Relaxed structures: In0.5625Ga0.4375As/In0.125Ga0.875As0.25P0.75 on In0.125Al0.875As(001)

Each layer is strained to the substrate's lattice, and an alloy is one quasirandom cell.

Bulk In0.5625Ga0.4375As, strained in its (001) plane (16 As, 7 Ga and 9 In atoms), relaxed in r2SCAN+rVV10:
32
Lattice="8.0865 0 0 0 8.0865 0 0 0 12.1436" pbc="T T T"
Ga 4.088 4.084 0.812
In 8.056 4.076 0.808
In 4.079 8.049 0.818
In 8.045 8.037 0.817
As 2.119 4.146 2.251
As 5.981 4.046 2.365
As 2.018 7.976 2.395
As 6.062 0.004 2.508
In 2.035 2.07 3.82
Ga 6.048 2.076 3.832
Ga 2.036 6.006 3.813
Ga 6.05 6.017 3.821
As 4.043 5.976 5.225
As 8.085 5.961 5.203
As 4.146 2.115 5.337
As 7.981 2.122 5.314
Ga 4.077 4.084 6.766
Ga 8.049 4.08 6.764
In 4.078 8.052 6.781
In 8.042 8.05 6.781
As 2.023 4.048 8.109
As 6.06 4.147 8.231
As 2.028 0.009 8.325
As 6.047 7.985 8.446
In 2.05 2.093 9.84
In 6.041 2.081 9.847
In 2.047 6.005 9.833
Ga 6.046 6.005 9.837
As 7.985 6.046 11.287
As 0.005 2.021 11.411
As 4.151 5.959 11.386
As 4.044 2.13 11.513

A superlattice of the two layers (31 As, 31 Ga, 17 In and 17 P atoms), relaxed in r2SCAN:
96
Lattice="8.0865 0 0 0 8.0865 0 0 0 34.3589" pbc="T T T"
Ga 4.096 4.092 0.806
In 8.055 4.121 0.831
In 8.039 7.993 0.853
In 4.091 8.052 0.877
As 2.13 4.132 2.257
As 5.976 4.078 2.381
As 2.015 7.987 2.421
As 6.072 8.072 2.55
In 2.032 2.073 3.843
Ga 6.055 2.086 3.831
Ga 2.049 6.002 3.815
Ga 6.046 6.017 3.865
As 0.012 5.963 5.212
As 4.154 2.116 5.341
As 7.978 2.125 5.324
As 4.037 5.979 5.25
Ga 4.077 4.08 6.773
Ga 8.053 4.083 6.764
In 4.077 8.06 6.796
In 8.046 8.051 6.789
As 2.021 4.052 8.107
As 6.067 4.15 8.224
As 2.026 0.014 8.34
As 6.052 7.986 8.455
In 2.044 2.109 9.838
In 6.052 2.093 9.842
In 2.041 6.001 9.835
Ga 6.053 5.998 9.835
As 7.983 6.029 11.296
As 0.008 2.038 11.416
As 4.154 5.936 11.369
As 4.046 2.159 11.491
In 8.041 8.041 12.939
In 4.076 8.055 12.879
Ga 4.09 4.086 12.974
In 8.055 4.073 12.985
As 2.125 4.159 14.427
As 5.973 4.032 14.544
As 2.043 7.974 14.468
As 6.027 0.016 14.58
In 2.061 2.031 15.926
Ga 2.065 6.059 15.95
Ga 6.03 6.063 15.917
Ga 6.013 2.026 15.984
As 8.069 6.111 17.265
As 7.998 1.959 17.387
As 4.072 6.052 17.382
As 4.118 2.043 17.524
Ga 4.074 8.04 18.806
Ga 8.041 8.038 18.765
Ga 4.086 4.101 18.887
In 8.045 4.079 18.879
As 2.009 7.972 20.121
P 2.121 4.158 20.194
As 6.06 8.055 20.249
P 5.966 4.067 20.34
In 2.074 2.049 21.561
Ga 6 2.048 21.615
Ga 2.039 6.026 21.62
Ga 6.043 6.033 21.677
P 0.014 6.039 22.946
P 4.116 2.027 23.036
As 8.007 2.038 23.004
P 4.025 6.057 22.974
Ga 4.051 4.055 24.322
Ga 8.079 4.096 24.341
Ga 0.035 8.026 24.284
Ga 4.011 8.071 24.264
P 2.022 4.047 25.625
P 6.064 4.06 25.641
P 2.038 8.08 25.597
As 6.05 8.065 25.615
Ga 2.028 2.012 26.915
Ga 2.037 6.071 26.92
Ga 6.053 2.053 26.95
Ga 6.048 6.028 26.961
P 0.007 1.944 28.208
P 4.045 6.043 28.245
P 8.083 6.137 28.192
P 4.031 2.042 28.261
Ga 4.051 8.068 29.51
In 8.082 4.05 29.631
Ga 4.041 4.063 29.6
Ga 8.067 8.073 29.555
As 2.046 7.993 30.9
As 6.025 0.003 30.963
P 5.949 4.04 31.016
P 2.132 4.133 30.977
Ga 6.023 6.02 32.337
In 2.107 2.045 32.376
Ga 5.969 2.067 32.35
Ga 2.072 6.027 32.367
P 8.074 6.055 33.575
As 7.977 2.014 33.713
P 4.07 5.995 33.726
P 4.151 2.107 33.861
